Relaxed structures from a DFT study of these cases:
- (cyclopentadienyl)tris(dimethylamido)hafnium adsorbed on a full inhibitor layer of benzenethiol (bound by PhSH + OH* → C6H5S* + H2O; 4.2 per nm²) on amorphous HfO2 with 6.7 OH per nm²
- the reaction O-H* + HfCp(NMe2)3 → O-Hf(C5H5)(NMe2)2* + HNMe2 (HfCp(NMe2)3 = (cyclopentadienyl)tris(dimethylamido)hafnium) at a full inhibitor layer of benzenethiol (bound by PhSH + OH* → C6H5S* + H2O; 4.2 per nm²) on amorphous HfO2 with 6.7 OH per nm²
- the reaction [C6H5S]* + HfCp(NMe2)3 → NMe2* + [C6H5S]Hf(C5H5)(NMe2)2 (HfCp(NMe2)3 = (cyclopentadienyl)tris(dimethylamido)hafnium) at a full inhibitor layer of benzenethiol (bound by PhSH + OH* → C6H5S* + H2O; 4.2 per nm²) on amorphous HfO2 with 6.7 OH per nm²
- (cyclopentadienyl)tris(dimethylamido)hafnium adsorbed on a full inhibitor layer of benzenethiol (bound by PhSH + OH* → C6H5S* + H2O; 4.2 per nm²), less one molecule per cell, on amorphous HfO2 with 6.7 OH per nm²
- the reaction O-H* + HfCp(NMe2)3 → O-Hf(C5H5)(NMe2)2* + HNMe2 (HfCp(NMe2)3 = (cyclopentadienyl)tris(dimethylamido)hafnium) at a full inhibitor layer of benzenethiol (bound by PhSH + OH* → C6H5S* + H2O; 4.2 per nm²), less one molecule per cell, on amorphous HfO2 with 6.7 OH per nm²
- the reaction [C6H5S]* + HfCp(NMe2)3 → NMe2* + [C6H5S]Hf(C5H5)(NMe2)2 (HfCp(NMe2)3 = (cyclopentadienyl)tris(dimethylamido)hafnium) at a full inhibitor layer of benzenethiol (bound by PhSH + OH* → C6H5S* + H2O; 4.2 per nm²), less one molecule per cell, on amorphous HfO2 with 6.7 OH per nm²

They can include metastable forms and reference structures, such as a clean host or a free molecule. Learned potentials proposed many of the starting structures, and made any amorphous part.

A slab (C41H57Hf29N3O58S5), relaxed in r2SCAN+rVV10 with the first 49 atoms held:
193
Lattice="11.0452 0 0 -0.3012 10.8186 0 0 0 35" pbc="T T F"
H 3.936 6.808 6
O 4.147 7.473 6.655
H 0.503 1.544 7.021
H 2.618 3.776 7.005
O 1.034 0.885 7.479
O 1.971 3.436 7.627
H 6.892 8.544 7.691
O 1.544 9.102 7.87
O 9.528 8.735 8.066
Hf 3.057 7.979 8.209
H 4.377 10.627 8.22
O 2.018 6.307 8.3
O 4.565 9.685 8.312
O 6.901 8.257 8.61
Hf -0.088 9.996 8.559
O 10.165 4.413 8.75
Hf 2.333 1.742 8.914
O 4.261 1.958 8.916
Hf 1.026 4.792 8.981
H 6.879 6.044 8.958
O 9.872 0.572 9.287
O 6.962 5.309 9.578
O 7.571 2.533 9.751
Hf 8.725 8.243 9.782
O 1.72 0.124 9.932
Hf 5.617 9.168 10.042
O 1.548 3.061 10.13
Hf 8.717 4.309 10.109
O 3.958 7.954 10.117
Hf 5.618 2.347 10.356
O 9.403 6.454 10.389
O 10.53 9.066 10.431
O 5.564 0.263 10.567
Hf 8.797 1.012 10.78
O 7.66 9.826 10.836
O 0.983 5.385 10.872
O 5.046 4.194 10.951
O 6.887 7.56 10.973
O 9.74 2.813 11.216
Hf 6.206 5.764 11.69
O 1.466 8.172 11.661
Hf 0.733 10.249 11.7
Hf -0.152 6.857 11.828
Hf 0.517 3.438 11.92
O 7.726 4.499 11.956
O 4.279 2.079 12.061
O 6.846 1.814 12.203
Hf 3.387 7.977 12.179
O 5.192 9.052 12.168
O 9.996 0.198 12.245
O 1.026 1.514 12.356
O 4.173 6.143 12.357
O 10.284 5.045 12.601
O 2.811 10.203 12.586
Hf 5.132 0.3 12.681
Hf 7.373 8.684 12.748
Hf 4.003 3.949 12.753
O 9.404 8.124 12.8
O 2.042 4.142 13.194
O 6.821 6.858 13.431
O 5.77 4.358 13.546
O 6.672 10.436 13.512
Hf 7.431 3.166 13.583
O 0.444 9.931 13.721
O 0.392 6.863 13.929
Hf 10.797 1.093 13.989
O -0.034 3.168 14.221
O 2.937 8.104 14.249
O 8.86 1.791 14.259
O 3.835 2.874 14.59
Hf 10.256 5.147 14.593
O 4.431 0.151 14.651
Hf 10.13 8.623 14.748
O 8.28 4.738 14.815
H 5.543 5.229 14.782
Hf 2.221 10.107 14.768
O 7.884 8.715 14.919
O 6.49 1.878 14.981
Hf 7.893 0.214 15.128
O 1.574 1.252 15.079
Hf 1.901 3.389 15.131
O 9.59 10.547 15.336
Hf 7.516 6.655 15.351
Hf 1.85 6.876 15.44
O 3.165 5.278 15.508
O 5.691 5.729 15.646
O 9.533 6.845 15.632
Hf 4.721 1.742 15.949
O 0.741 5.009 15.883
O 0.88 8.666 15.854
H 8.816 2.082 16.786
O 3.088 3.115 16.965
O 5.597 3.307 17.094
Hf 4.381 5.021 17.102
H 6.559 3.398 17.16
S 3.088 10.702 17.233
H 0.163 10.565 17.423
S 6.498 10.761 17.39
S 3.23 7.246 17.566
C 8.393 2.212 17.78
H 2.801 2.795 17.839
S 6.86 6.343 17.824
H 9.571 3.964 18.12
H 8.941 8.35 18.203
C 0.847 0.311 18.264
C 7.449 1.317 18.3
C 2.22 0.536 18.385
H 1.472 4.805 18.4
C 8.832 3.289 18.538
H 9.967 0.618 19.146
C 3.075 8.031 19.138
C -0.015 0.8 19.239
C 8.591 8.018 19.175
H 0.924 8.08 19.151
C 7.591 7.046 19.262
H 10.39 5.511 19.386
H 5.207 8.138 19.358
C 2.713 1.251 19.482
C 1.432 5.04 19.458
H 3.781 1.409 19.589
C 6.957 1.528 19.589
S 4.168 4.547 19.608
C 1.832 8.327 19.687
C 8.348 3.485 19.826
C 4.25 8.352 19.813
H 6.209 0.847 19.981
C 0.221 5.417 20.019
C 2.592 5.001 20.24
C 0.472 1.529 20.32
C 7.408 2.603 20.345
C 9.125 8.563 20.336
H 9.898 9.318 20.257
C 1.837 1.752 20.438
H 8.694 4.323 20.417
C 7.13 6.637 20.518
H 6.337 5.9 20.576
C 1.774 8.926 20.94
H 10.833 1.944 21.051
C 4.177 8.949 21.064
H 2.228 2.332 21.265
H 7.015 2.749 21.347
C 0.126 5.707 21.374
H 0.808 9.148 21.378
C 2.491 5.305 21.603
C 8.669 8.158 21.585
C 2.939 9.234 21.631
H 5.098 9.178 21.59
C 7.668 7.197 21.669
H 4.72 2.425 21.784
H 10.222 6.006 21.798
H 7.166 0.211 21.901
H 3.387 5.287 22.212
C 1.267 5.637 22.165
H 9.083 8.594 22.486
H 5.676 4.451 22.561
H 7.294 6.883 22.638
H 2.878 9.701 22.608
H 4.903 0.915 22.702
H 8.987 3.224 22.747
H 9.631 0.804 22.751
C 4.77 1.993 22.796
C 7.558 0.002 22.884
H 1.21 5.869 23.223
C 8.86 0.316 23.33
H 3.787 2.17 23.26
H 9.203 4.813 23.481
N 5.832 2.596 23.577
C 9.363 3.735 23.639
C 5.669 4.044 23.585
H 10.452 3.574 23.68
H 5.55 9.827 23.922
C 6.57 10.183 23.942
H 4.707 4.332 24.037
H 6.468 4.521 24.155
Hf 7.318 1.77 24.715
C 8.681 10.686 24.669
N 8.684 3.279 24.833
C 7.452 10.096 25.045
H 9.557 10.791 25.293
H 8.997 5.077 25.893
C 9.15 3.992 26.001
H 7.217 9.673 26.01
H 4.721 2.721 26.115
H 10.228 3.838 26.172
N 6.547 1.812 26.599
H 8.612 3.664 26.891
C 5.238 2.302 26.979
H 4.609 1.5 27.397
H 8.245 0.909 27.456
C 7.243 1.248 27.735
H 5.311 3.085 27.748
H 6.705 0.388 28.167
H 7.364 1.99 28.538

A slab (C41H57Hf29N3O58S5), relaxed in r2SCAN+rVV10 with the first 49 atoms held:
193
Lattice="11.0452 0 0 -0.3012 10.8186 0 0 0 35" pbc="T T F"
H 3.936 6.808 6
O 4.147 7.473 6.655
H 0.503 1.544 7.021
H 2.618 3.776 7.005
O 1.034 0.885 7.479
O 1.971 3.436 7.627
H 6.892 8.544 7.691
O 1.544 9.102 7.87
O 9.528 8.735 8.066
Hf 3.057 7.979 8.209
H 4.377 10.627 8.22
O 2.018 6.307 8.3
O 4.565 9.685 8.312
O 6.901 8.257 8.61
Hf -0.088 9.996 8.559
O 10.165 4.413 8.75
Hf 2.333 1.742 8.914
O 4.261 1.958 8.916
Hf 1.026 4.792 8.981
H 6.879 6.044 8.958
O 9.872 0.572 9.287
O 6.962 5.309 9.578
O 7.571 2.533 9.751
Hf 8.725 8.243 9.782
O 1.72 0.124 9.932
Hf 5.617 9.168 10.042
O 1.548 3.061 10.13
Hf 8.717 4.309 10.109
O 3.958 7.954 10.117
Hf 5.618 2.347 10.356
O 9.403 6.454 10.389
O 10.53 9.066 10.431
O 5.564 0.263 10.567
Hf 8.797 1.012 10.78
O 7.66 9.826 10.836
O 0.983 5.385 10.872
O 5.046 4.194 10.951
O 6.887 7.56 10.973
O 9.74 2.813 11.216
Hf 6.206 5.764 11.69
O 1.466 8.172 11.661
Hf 0.733 10.249 11.7
Hf -0.152 6.857 11.828
Hf 0.517 3.438 11.92
O 7.726 4.499 11.956
O 4.279 2.079 12.061
O 6.846 1.814 12.203
Hf 3.387 7.977 12.179
O 5.192 9.052 12.168
O 9.994 0.198 12.247
O 1.025 1.514 12.356
O 4.172 6.142 12.357
O 10.285 5.045 12.6
O 2.81 10.204 12.584
Hf 5.131 0.299 12.681
Hf 7.371 8.682 12.75
Hf 4.004 3.95 12.755
O 9.403 8.121 12.799
O 2.044 4.141 13.195
O 6.809 6.86 13.436
O 5.771 4.356 13.547
O 6.672 10.436 13.511
Hf 7.432 3.165 13.581
O 0.444 9.931 13.721
O 0.394 6.864 13.928
Hf 10.797 1.094 13.99
O -0.033 3.169 14.221
O 2.938 8.106 14.248
O 8.86 1.792 14.261
O 4.432 0.149 14.65
O 3.838 2.878 14.599
Hf 10.26 5.148 14.592
Hf 10.131 8.623 14.747
O 8.285 4.734 14.814
H 5.56 5.189 14.805
Hf 2.22 10.108 14.769
O 7.888 8.714 14.915
O 6.49 1.882 14.982
Hf 7.897 0.207 15.126
O 1.575 1.254 15.078
Hf 1.9 3.389 15.133
O 9.593 10.547 15.337
Hf 7.517 6.647 15.353
Hf 1.853 6.878 15.439
O 3.169 5.281 15.508
O 9.533 6.843 15.627
O 5.711 5.682 15.674
O 0.743 5.014 15.882
O 0.88 8.666 15.856
Hf 4.728 1.741 15.952
H 8.585 2.261 16.708
O 3.071 3.131 16.975
O 5.572 3.284 17.147
Hf 4.365 5.012 17.111
S 3.095 10.703 17.225
H 6.532 3.368 17.256
S 6.492 10.747 17.373
H 0.157 10.764 17.43
S 3.265 7.269 17.545
C 8.31 2.258 17.76
H 2.79 2.796 17.845
S 6.914 6.363 17.83
H 9.045 8.346 17.977
H 9.361 4.09 18.105
C 0.888 0.466 18.277
C 7.511 1.247 18.312
C 2.275 0.581 18.397
H 1.439 4.853 18.451
C 8.756 3.31 18.552
C 8.696 8.129 18.981
C 3.077 8.038 19.122
H 0.928 8.121 19.073
H 10.042 0.91 19.176
C 7.683 7.188 19.18
C 0.071 1.009 19.263
H 5.203 8.112 19.4
C 2.827 1.244 19.498
C 1.411 5.088 19.51
H 10.364 5.538 19.463
H 3.905 1.322 19.597
S 4.158 4.606 19.635
C 1.823 8.345 19.64
C 7.211 1.289 19.674
C 4.237 8.332 19.834
C 8.432 3.358 19.903
H 10.029 9.521 19.902
H 6.604 0.5 20.103
C 0.202 5.454 20.086
C 9.246 8.793 20.069
C 2.581 5.053 20.277
C 0.617 1.677 20.354
C 1.996 1.795 20.465
C 7.674 2.335 20.462
H 8.773 4.188 20.508
C 7.24 6.917 20.478
H 6.444 6.196 20.624
C 1.739 8.922 20.901
H -0.031 2.121 21.1
C 4.137 8.905 21.094
H 2.432 2.336 21.295
H 0.764 9.149 21.315
C 0.118 5.743 21.443
C 8.792 8.538 21.359
H 7.434 2.339 21.521
C 2.489 5.352 21.642
C 7.79 7.595 21.559
C 2.888 9.196 21.632
H 5.043 9.116 21.651
H 10.217 6.039 21.88
H 6.142 4.363 22.022
H 3.394 5.337 22.239
C 1.27 5.677 22.22
H 9.219 9.07 22.202
H 6.876 10.734 22.278
H 9.282 1.121 22.624
H 7.431 7.374 22.559
H 2.809 9.639 22.618
H 4.587 2.559 22.65
H 8.729 4.116 22.747
C 6.571 4.645 22.975
C 6.91 0.115 23.327
H 3.521 1.298 23.273
H 1.227 5.907 23.279
H 5.823 0.185 23.401
C 7.933 4.523 23.354
C 3.943 2.291 23.496
H 3.105 3.006 23.512
C 8.976 1.237 23.678
N 7.537 1.324 23.817
H 6.932 10.049 23.9
H 9.469 2.129 24.075
C 5.87 5.224 24.058
H 4.812 5.436 24.091
H 9.379 0.37 24.226
N 4.677 2.287 24.745
C 8.067 5.01 24.671
Hf 6.615 2.899 24.761
C 6.788 5.434 25.111
H 8.98 5.033 25.249
H 3.371 0.955 25.735
C 3.815 1.955 25.857
H 2.98 2.667 25.948
H 6.549 5.843 26.081
H 6.722 0.632 26.36
N 7.179 2.667 26.707
H 4.374 1.967 26.794
C 7.138 1.277 27.139
H 8.142 0.899 27.383
H 7.779 4.538 27.449
C 7.719 3.496 27.758
H 6.514 1.158 28.038
H 8.73 3.169 28.048
H 7.098 3.449 28.665

A slab (C41H57Hf29N3O58S5), relaxed in r2SCAN+rVV10 with the first 49 atoms held:
193
Lattice="11.0452 0 0 -0.3012 10.8186 0 0 0 35" pbc="T T F"
H 3.936 6.808 6
O 4.147 7.473 6.655
H 0.503 1.544 7.021
H 2.618 3.776 7.005
O 1.034 0.885 7.479
O 1.971 3.436 7.627
H 6.892 8.544 7.691
O 1.544 9.102 7.87
O 9.528 8.735 8.066
Hf 3.057 7.979 8.209
H 4.377 10.627 8.22
O 2.018 6.307 8.3
O 4.565 9.685 8.312
O 6.901 8.257 8.61
Hf -0.088 9.996 8.559
O 10.165 4.413 8.75
Hf 2.333 1.742 8.914
O 4.261 1.958 8.916
Hf 1.026 4.792 8.981
H 6.879 6.044 8.958
O 9.872 0.572 9.287
O 6.962 5.309 9.578
O 7.571 2.533 9.751
Hf 8.725 8.243 9.782
O 1.72 0.124 9.932
Hf 5.617 9.168 10.042
O 1.548 3.061 10.13
Hf 8.717 4.309 10.109
O 3.958 7.954 10.117
Hf 5.618 2.347 10.356
O 9.403 6.454 10.389
O 10.53 9.066 10.431
O 5.564 0.263 10.567
Hf 8.797 1.012 10.78
O 7.66 9.826 10.836
O 0.983 5.385 10.872
O 5.046 4.194 10.951
O 6.887 7.56 10.973
O 9.74 2.813 11.216
Hf 6.206 5.764 11.69
O 1.466 8.172 11.661
Hf 0.733 10.249 11.7
Hf -0.152 6.857 11.828
Hf 0.517 3.438 11.92
O 7.726 4.499 11.956
O 4.279 2.079 12.061
O 6.846 1.814 12.203
Hf 3.387 7.977 12.179
O 5.192 9.052 12.168
O 9.994 0.199 12.248
O 1.025 1.515 12.357
O 4.173 6.142 12.357
O 10.284 5.044 12.6
O 2.81 10.204 12.585
Hf 5.132 0.299 12.681
Hf 7.373 8.68 12.749
Hf 4.004 3.949 12.755
O 9.402 8.122 12.798
O 2.043 4.142 13.197
O 6.809 6.857 13.435
O 5.77 4.354 13.549
O 6.675 10.436 13.51
Hf 7.431 3.165 13.58
O 0.442 9.93 13.721
O 0.394 6.863 13.927
Hf 10.796 1.094 13.991
O -0.034 3.168 14.222
O 2.938 8.105 14.248
O 8.859 1.792 14.265
O 4.432 0.147 14.65
O 3.836 2.877 14.599
Hf 10.26 5.147 14.591
Hf 10.13 8.621 14.747
O 8.285 4.735 14.814
H 5.561 5.184 14.807
Hf 2.219 10.107 14.767
O 7.888 8.71 14.915
O 6.486 1.88 14.979
Hf 7.896 0.207 15.126
O 1.574 1.253 15.078
Hf 1.899 3.388 15.132
O 9.591 10.545 15.337
Hf 7.516 6.647 15.353
Hf 1.852 6.877 15.439
O 3.172 5.282 15.512
O 9.533 6.843 15.626
O 5.713 5.678 15.677
O 0.745 5.013 15.88
O 0.879 8.664 15.855
Hf 4.725 1.738 15.951
H 8.534 2.279 16.713
O 3.07 3.126 16.974
Hf 4.366 5.009 17.113
O 5.568 3.278 17.152
S 3.094 10.698 17.224
H 6.526 3.358 17.275
S 6.474 10.74 17.364
H 0.158 10.756 17.431
S 3.257 7.259 17.552
C 8.293 2.245 17.774
H 2.789 2.79 17.843
S 6.914 6.35 17.834
H 9.019 8.36 18.001
H 9.348 4.07 18.139
C 0.889 0.457 18.28
C 7.513 1.216 18.32
C 2.276 0.573 18.398
H 1.439 4.835 18.427
C 8.757 3.276 18.582
C 8.67 8.13 19.002
C 3.061 8.029 19.126
H 0.912 8.121 19.059
H 10.044 0.898 19.18
C 7.671 7.173 19.192
C 0.073 0.997 19.266
H 10.354 5.525 19.413
H 5.184 8.091 19.427
C 2.828 1.235 19.5
C 1.4 5.076 19.484
H 3.906 1.315 19.597
S 4.147 4.604 19.639
C 1.804 8.341 19.634
C 7.248 1.221 19.69
C 8.469 3.288 19.941
C 4.215 8.316 19.85
H 9.983 9.532 19.937
C 0.186 5.446 20.045
H 6.655 0.417 20.114
C 9.21 8.791 20.096
C 2.564 5.05 20.263
C 0.619 1.66 20.36
C 1.997 1.781 20.47
C 7.73 2.247 20.493
C 7.229 6.884 20.487
H 8.827 4.101 20.56
H 6.442 6.153 20.627
C 1.71 8.916 20.895
H -0.029 2.102 21.108
C 4.106 8.888 21.11
H 2.433 2.321 21.3
H 0.732 9.147 21.301
C 0.086 5.741 21.4
C 8.759 8.518 21.384
H 7.515 2.225 21.558
C 2.456 5.356 21.625
C 7.769 7.561 21.574
C 2.853 9.184 21.637
H 5.008 9.091 21.678
H 10.181 6.04 21.825
H 6.264 4.242 21.978
H 3.355 5.349 22.23
C 1.232 5.685 22.188
H 9.178 9.049 22.232
H 6.89 10.665 22.325
H 4.59 2.572 22.645
H 7.412 7.326 22.572
H 2.768 9.627 22.623
H 9.315 1.034 22.71
H 8.821 4.037 22.821
C 6.649 4.552 22.94
H 3.55 1.275 23.24
H 1.178 5.926 23.245
C 6.914 0.05 23.372
H 5.827 0.133 23.435
C 7.995 4.452 23.381
C 3.955 2.27 23.486
H 3.103 2.969 23.524
C 8.988 1.151 23.759
N 7.549 1.251 23.871
H 6.921 9.978 23.95
C 5.897 5.154 23.976
H 4.837 5.355 23.956
H 9.482 2.038 24.168
H 9.373 0.279 24.313
N 4.694 2.248 24.731
C 8.067 4.978 24.689
Hf 6.632 2.855 24.771
C 6.767 5.405 25.061
H 8.953 5.026 25.305
H 3.43 0.855 25.693
C 3.845 1.866 25.838
H 2.99 2.552 25.948
H 6.485 5.846 26.004
H 6.805 0.594 26.407
N 7.163 2.651 26.731
H 4.407 1.874 26.773
C 7.146 1.271 27.195
H 8.147 0.939 27.51
H 7.666 4.557 27.45
C 7.614 3.524 27.788
H 6.472 1.149 28.057
H 8.614 3.233 28.15
H 6.938 3.485 28.656

A slab (C30H34Hf28O58S5), relaxed in r2SCAN+rVV10 with the first 49 atoms held:
155
Lattice="11.0452 0 0 -0.3012 10.8186 0 0 0 30" pbc="T T F"
H 3.936 6.808 6
O 4.147 7.473 6.655
H 0.503 1.544 7.021
H 2.618 3.776 7.005
O 1.034 0.885 7.479
O 1.971 3.436 7.627
H 6.892 8.544 7.691
O 1.544 9.102 7.87
O 9.528 8.735 8.066
Hf 3.057 7.979 8.209
H 4.377 10.627 8.22
O 2.018 6.307 8.3
O 4.565 9.685 8.312
O 6.901 8.257 8.61
Hf -0.088 9.996 8.559
O 10.165 4.413 8.75
Hf 2.333 1.742 8.914
O 4.261 1.958 8.916
Hf 1.026 4.792 8.981
H 6.879 6.044 8.958
O 9.872 0.572 9.287
O 6.962 5.309 9.578
O 7.571 2.533 9.751
Hf 8.725 8.243 9.782
O 1.72 0.124 9.932
Hf 5.617 9.168 10.042
O 1.548 3.061 10.13
Hf 8.717 4.309 10.109
O 3.958 7.954 10.117
Hf 5.618 2.347 10.356
O 9.403 6.454 10.389
O 10.53 9.066 10.431
O 5.564 0.263 10.567
Hf 8.797 1.012 10.78
O 7.66 9.826 10.836
O 0.983 5.385 10.872
O 5.046 4.194 10.951
O 6.887 7.56 10.973
O 9.74 2.813 11.216
Hf 6.206 5.764 11.69
O 1.466 8.172 11.661
Hf 0.733 10.249 11.7
Hf -0.152 6.857 11.828
Hf 0.517 3.438 11.92
O 7.726 4.499 11.956
O 4.279 2.079 12.061
O 6.846 1.814 12.203
Hf 3.387 7.977 12.179
O 5.192 9.052 12.168
O 9.977 0.183 12.248
O 4.172 6.144 12.347
O 1.016 1.501 12.355
O 10.274 5.04 12.591
O 2.8 10.173 12.592
Hf 5.136 0.315 12.689
Hf 7.38 8.738 12.729
Hf 4.032 3.964 12.792
O 9.392 8.092 12.797
O 2.056 4.162 13.208
O 6.751 6.903 13.406
O 6.671 10.457 13.543
Hf 7.389 3.185 13.573
O 5.781 4.408 13.584
O 0.425 9.896 13.71
Hf 10.774 1.073 13.99
O 0.383 6.834 13.957
O -0.04 3.15 14.186
O 8.835 1.792 14.26
O 2.948 8.046 14.278
O 4.397 0.159 14.628
O 3.814 2.875 14.605
Hf 10.25 5.123 14.576
Hf 2.215 10.037 14.746
O 8.238 4.766 14.782
Hf 10.151 8.597 14.754
O 6.425 1.906 14.932
O 7.901 8.695 14.88
O 1.549 1.197 15.077
Hf 1.891 3.322 15.124
Hf 7.891 0.251 15.169
Hf 7.487 6.67 15.195
O 9.572 10.523 15.323
Hf 1.891 6.776 15.507
O 9.467 6.816 15.634
O 0.752 4.989 15.833
O 3.225 5.236 15.834
O 0.885 8.618 15.848
Hf 4.72 1.729 15.958
H 7.472 3.154 16.608
S 5.623 6.947 16.815
O 2.849 2.805 16.973
S 3.379 10.41 17.107
C 8.272 2.788 17.228
O 5.297 3.316 17.24
H 9.301 4.661 17.184
S 6.856 0.37 17.484
C 9.34 3.626 17.508
C 8.261 1.47 17.7
H 2.43 2.254 17.654
H 8.437 7.332 17.746
H 6.084 3.422 17.784
Hf 3.828 4.745 17.788
H 10.734 6.069 18.028
S 2.464 7 18.075
H 0.771 9.603 18.133
C 10.426 3.165 18.231
C 6.361 7.765 18.217
C 9.371 1.005 18.418
C 7.74 7.818 18.424
H 0.208 3.816 18.474
C 10.44 1.85 18.677
C 2.599 10.588 18.682
H 9.076 10.8 18.773
C 1.327 10.076 18.935
H 4.44 8.337 18.993
C -0.039 6.294 19.053
C 5.51 8.368 19.15
H 0.245 1.493 19.244
O 5.136 5.168 19.192
C 1.228 6.797 19.327
H 5.656 5.957 19.361
H 4.616 0.774 19.505
C 8.254 8.49 19.524
S 2.459 3.598 19.563
C 3.629 0.375 19.71
H 9.327 8.51 19.663
H 9.15 5.617 19.884
C 10.125 6.04 20.098
C 0.802 10.168 20.219
C 6.036 9.001 20.268
H -0.18 9.759 20.426
C 7.409 9.078 20.455
C 1.586 7.106 20.639
H 2.57 7.509 20.846
C 3.085 0.472 20.983
H 5.356 9.453 20.981
H 4.448 5.003 21.239
C 1.52 10.773 21.243
C 2.559 3.997 21.275
H 7.82 9.587 21.319
C 10.484 6.332 21.408
H 0.673 3.03 21.62
C 0.69 6.877 21.672
H 3.642 0.973 21.767
C 3.629 4.674 21.865
C 1.505 3.551 22.081
H 1.397 0.03 22.237
H 9.794 6.128 22.218
H 0.986 7.098 22.691
C 3.629 4.91 23.234
C 1.516 3.791 23.447
H 4.464 5.439 23.68
C 2.575 4.476 24.032
H 0.687 3.445 24.056
H 2.583 4.665 25.099

A slab (C41H57Hf29N3O58S5), relaxed in r2SCAN+rVV10 with the first 49 atoms held:
193
Lattice="11.0452 0 0 -0.3012 10.8186 0 0 0 35" pbc="T T F"
H 3.936 6.808 6
O 4.147 7.473 6.655
H 0.503 1.544 7.021
H 2.618 3.776 7.005
O 1.034 0.885 7.479
O 1.971 3.436 7.627
H 6.892 8.544 7.691
O 1.544 9.102 7.87
O 9.528 8.735 8.066
Hf 3.057 7.979 8.209
H 4.377 10.627 8.22
O 2.018 6.307 8.3
O 4.565 9.685 8.311
O 6.901 8.257 8.61
Hf -0.088 9.996 8.559
O 10.165 4.413 8.75
Hf 2.333 1.742 8.914
O 4.261 1.958 8.916
Hf 1.026 4.792 8.981
H 6.879 6.044 8.958
O 9.872 0.572 9.287
O 6.962 5.309 9.578
O 7.571 2.533 9.751
Hf 8.725 8.243 9.782
O 1.72 0.124 9.932
Hf 5.617 9.168 10.042
O 1.548 3.061 10.13
Hf 8.717 4.309 10.109
O 3.958 7.954 10.117
Hf 5.618 2.347 10.356
O 9.403 6.454 10.389
O 10.53 9.066 10.431
O 5.564 0.263 10.567
Hf 8.797 1.012 10.78
O 7.66 9.826 10.836
O 0.983 5.385 10.872
O 5.046 4.194 10.951
O 6.887 7.56 10.973
O 9.74 2.813 11.216
Hf 6.206 5.764 11.69
O 1.466 8.172 11.661
Hf 0.733 10.249 11.7
Hf -0.152 6.857 11.828
Hf 0.517 3.438 11.92
O 7.726 4.499 11.956
O 4.279 2.079 12.061
O 6.846 1.814 12.203
Hf 3.387 7.977 12.179
O 5.192 9.052 12.168
O 9.981 0.183 12.243
O 1.017 1.502 12.359
O 4.179 6.143 12.356
O 10.273 5.042 12.593
O 2.798 10.183 12.58
Hf 5.143 0.318 12.7
Hf 7.376 8.721 12.734
Hf 4.037 3.957 12.812
O 9.388 8.095 12.808
O 2.052 4.142 13.192
O 6.76 6.882 13.428
O 6.693 10.444 13.536
Hf 7.413 3.182 13.567
O 5.791 4.376 13.605
O 0.43 9.903 13.71
O 0.379 6.842 13.941
Hf 10.772 1.069 13.983
O -0.051 3.153 14.181
O 8.85 1.785 14.265
O 2.963 8.077 14.267
O 4.414 0.154 14.62
O 3.787 2.83 14.625
Hf 10.26 5.122 14.577
Hf 2.24 10.075 14.73
O 8.257 4.761 14.8
Hf 10.156 8.608 14.757
O 6.474 1.86 14.902
O 7.886 8.675 14.911
O 1.53 1.208 15.089
Hf 1.871 3.301 15.106
Hf 7.897 0.24 15.17
Hf 7.513 6.652 15.226
O 9.576 10.515 15.32
Hf 1.883 6.797 15.443
O 3.263 5.278 15.6
O 9.479 6.817 15.648
O 0.768 5.002 15.821
O 0.888 8.623 15.837
Hf 4.834 1.801 15.984
H 7.45 3.198 16.95
O 5.367 3.411 17.005
O 2.671 3.06 17.085
S 5.794 6.749 17.061
S 3.338 10.537 17.095
C 8.333 2.765 17.399
H 9.418 4.608 17.397
Hf 4.015 4.726 17.428
S 6.908 0.353 17.511
C 9.445 3.554 17.659
C 8.338 1.414 17.765
H 2.337 2.487 17.785
H 10.755 6.269 17.948
S 2.563 6.958 17.967
H 0.915 9.297 18.044
H 8.425 7.168 18.24
C 10.56 3.029 18.299
C 9.471 0.88 18.395
H 0.359 3.671 18.521
C 6.35 7.706 18.465
C 2.503 10.608 18.643
C 10.567 1.688 18.67
H 9.179 10.652 18.676
C 7.697 7.735 18.81
H 4.38 8.441 18.914
C 1.366 9.83 18.872
C 0.061 6.289 18.974
H 0.374 1.266 19.188
C 1.396 6.591 19.235
C 5.423 8.446 19.197
O 3.918 4.429 19.358
H 4.258 1.122 19.513
C 3.38 0.51 19.695
H 9.225 5.712 19.814
C 8.11 8.495 19.899
H 7.549 3.785 19.951
C 10.25 5.986 20.026
H 3.334 4.4 20.132
H 9.156 8.492 20.172
C 0.856 9.73 20.159
H 0.001 9.091 20.341
C 5.849 9.194 20.287
H 6.399 1.827 20.436
C 1.848 6.628 20.558
C 7.191 9.224 20.641
H 5.284 3.875 20.742
H 7.101 5.336 20.684
H 2.885 6.873 20.754
C 7.25 4.276 20.886
H 5.116 9.755 20.854
C 2.851 0.401 20.974
H 0.595 3.333 21.19
C 1.449 10.408 21.217
C 10.698 6.019 21.34
H 5.41 6.576 21.293
C 6.199 2.217 21.443
N 6.021 3.678 21.426
H 7.521 9.804 21.495
H 8.061 4.159 21.609
C 0.978 6.348 21.6
H 3.298 0.962 21.784
H 5.306 1.739 21.843
H 9.704 1.959 21.836
H 7.05 1.975 22.08
C 0.617 2.772 22.117
H 10.029 5.77 22.155
H 1.05 10.323 22.22
S 3.164 3.678 22.288
C 5.496 6.638 22.367
C 10.572 1.996 22.487
H 1.34 6.358 22.621
H 7.656 6.247 22.738
C 1.766 2.814 22.917
H 3.406 7.088 22.998
C 6.674 6.466 23.128
C 4.437 6.913 23.266
C 10.603 1.256 23.664
Hf 5.124 4.548 23.716
H 9.756 0.644 23.952
C 1.792 2.072 24.101
H 7.017 1.42 24.196
H 5.328 1.901 24.414
H 8.776 3.113 24.351
C 0.692 1.306 24.469
N 6.703 3.507 24.455
C 6.341 6.627 24.494
H 8.346 4.805 24.613
H 2.202 5.023 24.564
C 4.961 6.908 24.577
H 2.678 2.111 24.726
C 6.358 2.121 24.725
C 8.066 3.781 24.854
H 7.015 6.535 25.332
H 0.728 0.734 25.389
N 3.97 4.252 25.414
C 2.64 4.812 25.542
H 4.401 7.064 25.486
H 6.425 1.888 25.798
H 8.203 3.636 25.937
H 1.958 4.123 26.062
H 2.648 5.748 26.127
H 5.528 3.656 26.699
C 4.499 4.009 26.74
H 3.897 3.263 27.284
H 4.485 4.927 27.353
